Relaxed surfaces of Y3NiSi2Al3 (P-62m)

Miller indices refer to the conventional cell with roughly a = 6.9 Å, c = 4.1 Å. A slab's termination, or an adsorbate's site, needn't be the most stable one. Unless it was free, the lattice is the bulk crystal's, which may come from another functional.

A (10-10) slab (9 Al, 3 Ni, 6 Si and 9 Y atoms), relaxed in r2SCAN:
27
Lattice="4.1696 0 0 0 6.848 0 0 0 31.9836" pbc="T T F"
Y 0 4.79 7.7
Si 2.085 6.741 8.085
Al 2.085 2.6 8.708
Y 0 0.631 10.001
Al 2.085 5.024 10.049
Ni 0 3.432 10.129
Al 2.085 2.628 11.427
Si 2.085 0.002 12.046
Y 0 4.83 12.482
Y 0 1.422 13.562
Si 2.085 3.442 14.024
Al 2.085 6.091 14.615
Ni 0 0.041 15.992
Al 2.085 1.623 15.992
Y 0 4.093 15.992
Al 2.085 6.091 17.369
Si 2.085 3.442 17.96
Y 0 1.422 18.422
Y 0 4.83 19.501
Si 2.085 0.002 19.937
Al 2.085 2.628 20.556
Ni 0 3.432 21.854
Al 2.085 5.024 21.934
Y 0 0.631 21.983
Al 2.085 2.6 23.275
Si 2.085 6.741 23.898
Y 0 4.79 24.283

A (11-20) slab (9 Al, 3 Ni, 6 Si and 9 Y atoms), relaxed in r2SCAN with the first 9 atoms held:
27
Lattice="4.1696 0 0 0 11.861 0 0 0 24.5256" pbc="T T F"
Al 2.085 5.931 11.074
Y 0 3.519 11.267
Y 0 8.342 11.267
Y 0 0 12.019
Si 2.085 1.977 12.659
Ni 0 5.931 12.659
Si 2.085 9.884 12.659
Al 2.085 4.558 13.452
Al 2.085 7.303 13.452
Al 2.085 0 7.715
Y 0 2.255 7.865
Y 0 9.607 7.865
Y 0 5.931 8.714
Si 2.085 3.929 9.13
Si 2.085 7.932 9.13
Ni 0 0 9.373
Al 2.085 1.398 10.017
Al 2.085 10.463 10.017
Al 2.085 0 14.384
Y 0 2.471 14.708
Y 0 9.39 14.708
Y 0 5.931 15.685
Ni 0 0 15.956
Si 2.085 3.939 16.021
Si 2.085 7.922 16.021
Al 2.085 1.331 16.664
Al 2.085 10.53 16.664

A (11-21) slab (12 Al, 4 Ni, 8 Si and 12 Y atoms), relaxed in r2SCAN with the first 18 atoms held:
36
Lattice="8.0175 0 0 -0.7561 7.9818 0 0 0 24.6595" pbc="T T F"
Si 6.177 0.915 10.296
Si 0.328 6.236 10.296
Y 6.715 3.798 10.543
Y 3.148 7.043 10.543
Al 3.93 2.28 10.909
Al 1.899 4.127 10.909
Y 0.979 1.077 11.125
Ni 4.337 4.767 11.619
Al 6.098 6.703 11.717
Si 3.253 0.638 12.942
Si 0.328 3.298 12.942
Y 6.072 1.445 13.189
Y 0.866 6.182 13.189
Al 6.098 4.663 13.555
Al 4.067 6.511 13.555
Y 3.148 3.46 13.771
Ni 6.505 7.151 14.265
Al 1.005 1.105 14.363
Si 6.241 3.797 7.597
Si 3.191 6.571 7.597
Y 4.561 1.452 7.857
Y 1.015 4.677 7.857
Al 7.759 1.766 8.314
Al 1.026 7.891 8.314
Y 6.061 6.662 8.406
Al 3.93 4.32 8.927
Ni 2.185 2.402 9.088
Si 5.44 3.07 15.703
Si 2.543 5.705 15.703
Y 3.845 0.578 15.88
Y 0.212 3.883 15.88
Al 7.037 0.952 16.246
Al 0.284 7.095 16.246
Y 5.352 5.883 16.395
Ni 1.477 1.623 16.55
Al 3.102 3.41 16.86

A (21-30) slab (15 Al, 5 Ni, 10 Si and 15 Y atoms), relaxed in r2SCAN with the first 18 atoms held:
45
Lattice="4.1696 0 0 0 18.118 0 0 0 27.1266" pbc="T T F"
Ni 0 1.294 11.714
Y 0 9.87 12.133
Al 2.085 2.792 12.233
Y 0 13.468 12.207
Al 2.085 7.465 12.399
Si 2.085 15.53 12.461
Al 2.085 0.096 12.752
Y 0 5.134 13.044
Si 2.085 11.647 13.209
Ni 0 7.765 13.956
Y 0 1.82 14.448
Y 0 16.34 14.375
Al 2.085 9.263 14.475
Al 2.085 13.936 14.641
Si 2.085 3.882 14.703
Al 2.085 6.567 14.994
Y 0 11.605 15.286
Si 2.085 0 15.45
Y 0 15.063 7.71
Al 2.085 12.717 8.005
Y 0 10.497 8.555
Si 2.085 16.765 8.694
Ni 0 12.984 9.598
Y 0 3.238 9.89
Al 2.085 14.509 9.99
Al 2.085 0.946 10.134
Y 0 7.02 10.08
Si 2.085 9.075 10.101
Al 2.085 11.747 10.511
Y 0 16.799 10.754
Si 2.085 5.113 10.856
Ni 0 14.267 16.136
Y 0 4.744 16.636
Al 2.085 15.708 16.748
Al 2.085 2.24 16.785
Y 0 8.344 16.902
Si 2.085 10.379 16.871
Al 2.085 13.004 17.19
Si 2.085 6.434 17.633
Y 0 17.969 17.564
Ni 0 2.527 18.335
Al 2.085 3.973 18.774
Y 0 14.697 18.893
Si 2.085 16.666 19.149
Al 2.085 1.353 19.273
